Relaxed structures from a DFT study of NiZn (P4/mmm)

They can include metastable forms and reference structures, such as a clean host or a free molecule. Learned potentials proposed many of the starting structures, and made any amorphous part.

A crystal (NiZn), relaxed in rev-vdW-DF2:
2
Lattice="2.6927 0 0 0 2.6927 0 0 0 3.2723" pbc="T T T"
Ni 0 0 0
Zn 1.346 1.346 1.636

A crystal (NiZn), relaxed in rev-vdW-DF2:
2
Lattice="2.8739 0 0 0 2.8739 0 0 0 2.8739" pbc="T T T"
Ni 0 0 0
Zn 1.437 1.437 1.437
